Relaxed point defects in CaSiO3 (C2/c)

Each is one defect in a periodic cell, named by the atoms that it adds and removes. Nearby atoms may have rearranged, and its site needn't be the most stable one. Unless it was free, the lattice is the bulk crystal's, which may come from another functional.

O in place of one Si atom (Ca18O55Si17, charge -3, atomic moments summing to 0.8 μB), loosely relaxed in r2SCAN:
90
Lattice="-3.8101 0 9.7969 11.8077 0 -0.0017 5.9038 10.27 -0.0009" pbc="T T T"
Ca 14.771 8.419 0.042
Ca 8.846 5.084 0.121
Ca 10.716 8.533 0.085
Ca 12.714 5.219 0.213
Ca 10.758 1.701 0.266
O 12.789 2.87 0.384
O 7.047 6.225 0.935
O 12.967 9.559 0.938
O 10.649 6.508 1
O 16.668 9.772 0.973
O 8.372 2.997 1.146
O 4.87 3.073 1.061
O 14.689 6.102 1.085
O 8.695 9.549 1.146
O 1.186 1.892 1.36
O 6.3 1.326 2.339
Si 6.517 6.547 2.404
O 6.286 8.187 2.406
Si 4.93 9.15 2.437
Si 12.411 9.954 2.38
O 3.687 1.321 2.539
O 10.427 2.126 2.479
Si 4.991 2.338 2.461
Si 9.177 3.109 2.544
O 9.604 4.727 2.493
O 12.281 5.108 2.451
Si 10.854 5.829 2.458
O 5.009 5.856 2.486
Si 3.459 6.462 2.526
O 15.423 8.12 2.486
O 10.876 9.322 2.466
Si 9.337 9.96 2.532
O 7.17 6.231 3.812
O 10.611 6.643 3.812
O 13.069 9.625 3.78
O 5.091 3.038 3.877
O 4.977 9.809 3.877
O 8.486 3.013 3.998
O 2.934 6.133 3.992
O 8.773 9.619 3.986
O 1.228 2.658 4.18
Ca 1.108 4.796 4.626
Ca -0.707 1.72 4.657
Ca 3.013 1.778 4.911
Ca 5.089 5.073 4.923
Ca 8.931 5.249 4.878
Ca 10.872 8.524 4.917
Ca 6.932 8.576 4.915
Ca 14.761 8.635 4.91
Ca 6.966 1.72 4.968
O 10.955 4.219 5.802
O 8.8 0.384 5.907
O 5.141 0.635 5.887
O 5.162 7.456 5.856
O 3.288 3.793 5.961
O 8.935 7.297 6.01
O 12.642 7.722 6.007
O 0.746 0.438 6.067
O 6.786 4.212 6.103
O -1.528 2.119 7.216
O 1.754 5.539 7.152
O 2.991 0.95 7.309
Si 8.963 1.112 7.309
Si 10.496 3.768 7.26
Si 3.079 4.557 7.327
Si 1.506 7.168 7.321
Si 4.572 7.218 7.32
O 3.032 7.835 7.296
Si 4.562 0.373 7.352
O 7.643 2.128 7.384
Si 1.482 0.255 7.451
Si 7.437 3.774 7.482
O 8.977 4.403 7.503
O 4.38 5.583 7.489
Si 8.999 7.933 7.458
O 10.295 8.99 7.48
O 7.66 8.895 7.583
O -0.489 4.021 8.597
O -2.723 0.348 8.693
O 5.16 0.888 8.725
O 2.94 3.847 8.738
O 5.181 7.749 8.677
O 9.111 7.16 8.834
O 0.965 7.393 8.814
O 0.97 0.68 8.905
O 6.8 4.095 8.904
Ca -0.793 1.834 9.741
Ca 3.101 1.829 9.757
Ca 1.091 5.086 9.779
Ca 3.143 8.659 9.77
